Relaxed structures: ZrGe2O6

In ZrGe2O6, every Zr atom was replaced by Ti, Nb or Sn. Each began in the structure of ZrGe2O6, and the atoms and the lattice relaxed within its symmetry.

ZrGe2O6 (P-31m), relaxed in r2SCAN (VASP):
{"group": "P-31m", "cell": {"a": 4.879, "c": 4.58}, "sites": [["Ge", "2d", "1/3", "2/3", 0.5], ["O", "6k", 0, 0.3525, 0.2734], ["Zr", "1a", 0, 0, 0]]}

ZrGe2O6 (P-31m), relaxed in PBEsol (VASP):
{"group": "P-31m", "cell": {"a": 4.883, "c": 4.57}, "sites": [["Ge", "2d", "1/3", "2/3", 0.5], ["O", "6k", 0, 0.3516, 0.2717], ["Zr", "1a", 0, 0, 0]]}

ZrGe2O6 (P-31m), relaxed in LDA (GPAW):
{"group": "P-31m", "cell": {"a": 4.846, "c": 4.52}, "sites": [["Ge", "2d", "1/3", "2/3", 0.5], ["O", "6k", 0, 0.3506, 0.2704], ["Zr", "1a", 0, 0, 0]]}

ZrGe2O6 (P-31m), relaxed in TPSS (VASP):
{"group": "P-31m", "cell": {"a": 4.933, "c": 4.606}, "sites": [["Ge", "2d", "1/3", "2/3", 0.5], ["O", "6k", 0, 0.3508, 0.271], ["Zr", "1a", 0, 0, 0]]}

TiGe2O6 (P-31m), relaxed in PBEsol (VASP):
{"group": "P-31m", "cell": {"a": 4.819, "c": 4.309}, "sites": [["Ge", "2d", "1/3", "2/3", 0.5], ["O", "6k", 0, 0.3397, 0.2606], ["Ti", "1a", 0, 0, 0]]}

TiGe2O6 (P-31m), relaxed in TPSS (VASP):
{"group": "P-31m", "cell": {"a": 4.869, "c": 4.349}, "sites": [["Ge", "2d", "1/3", "2/3", 0.5], ["O", "6k", 0, 0.3392, 0.2601], ["Ti", "1a", 0, 0, 0]]}

NbGe2O6 (P-31m), relaxed in PBEsol (VASP):
{"group": "P-31m", "cell": {"a": 4.883, "c": 4.434}, "sites": [["Ge", "2d", "1/3", "2/3", 0.5], ["Nb", "1a", 0, 0, 0], ["O", "6k", 0, 0.3425, 0.2662]]}

NbGe2O6 (P-31m), relaxed in TPSS (VASP):
{"group": "P-31m", "cell": {"a": 4.944, "c": 4.503}, "sites": [["Ge", "2d", "1/3", "2/3", 0.5], ["Nb", "1a", 0, 0, 0], ["O", "6k", 0, 0.3442, 0.2673]]}

SnGe2O6 (P-31m), relaxed in PBEsol (VASP):
{"group": "P-31m", "cell": {"a": 4.899, "c": 4.428}, "sites": [["Ge", "2d", "1/3", "2/3", 0.5], ["O", "6k", 0, 0.3538, 0.2672], ["Sn", "1a", 0, 0, 0]]}

SnGe2O6 (P-31m), relaxed in LDA (GPAW):
{"group": "P-31m", "cell": {"a": 4.86, "c": 4.374}, "sites": [["Ge", "2d", "1/3", "2/3", 0.5], ["O", "6k", 0, 0.3525, 0.2655], ["Sn", "1a", 0, 0, 0]]}

SnGe2O6 (P-31m), relaxed in TPSS (VASP):
{"group": "P-31m", "cell": {"a": 4.943, "c": 4.457}, "sites": [["Ge", "2d", "1/3", "2/3", 0.5], ["O", "6k", 0, 0.3522, 0.2659], ["Sn", "1a", 0, 0, 0]]}

TiGe2O6 (P-31m), held on the lattice of ZrGe2O6, relaxed in r2SCAN (VASP):
{"group": "P-31m", "cell": {"a": 4.879, "c": 4.58}, "sites": [["Ge", "2d", "1/3", "2/3", 0.5], ["O", "6k", 0, 0.3397, 0.2687], ["Ti", "1a", 0, 0, 0]]}

TiGe2O6 (P-31m), held on the lattice of ZrGe2O6, relaxed in PBEsol (VASP):
{"group": "P-31m", "cell": {"a": 4.883, "c": 4.57}, "sites": [["Ge", "2d", "1/3", "2/3", 0.5], ["O", "6k", 0, 0.3383, 0.2671], ["Ti", "1a", 0, 0, 0]]}

TiGe2O6 (P-31m), held on the lattice of ZrGe2O6, relaxed in TPSS (VASP):
{"group": "P-31m", "cell": {"a": 4.933, "c": 4.606}, "sites": [["Ge", "2d", "1/3", "2/3", 0.5], ["O", "6k", 0, 0.338, 0.2666], ["Ti", "1a", 0, 0, 0]]}
